Relaxed crystal structures

K4Bi2O5 (P-1), relaxed in r2SCAN:
{"group": "P-1", "cell": {"a": 5.702, "b": 9.52, "c": 9.787, "alpha": 106.47, "beta": 105.15, "gamma": 106.38}, "sites": [["K", "2i", 0.1008, 0.0079, 0.1847], ["K", "2i", 0.1077, 0.7009, 0.543], ["K", "2i", 0.1298, 0.3784, 0.8665], ["K", "2i", 0.3764, 0.7862, 0.9511], ["Bi", "2i", 0.3579, 0.4569, 0.2703], ["Bi", "2i", 0.3966, 0.1175, 0.6246], ["O", "2i", 0.1507, 0.2491, 0.0796], ["O", "2i", 0.2472, 0.8832, 0.3918], ["O", "2i", 0.2743, 0.5413, 0.6995], ["O", "2i", 0.3711, 0.9945, 0.7637], ["O", "2i", 0.3803, 0.6273, 0.1679]]}

KBiO2 (C2/c), relaxed in HSEsol:
{"group": "C2/c", "cell": {"a": 7.788, "b": 7.923, "c": 5.899, "beta": 125.2}, "sites": [["K", "4e", 0, 0.6301, 0.25], ["Bi", "4e", 0, 0.1051, 0.25], ["O", "8f", 0.1893, 0.9367, 0.2229]]}
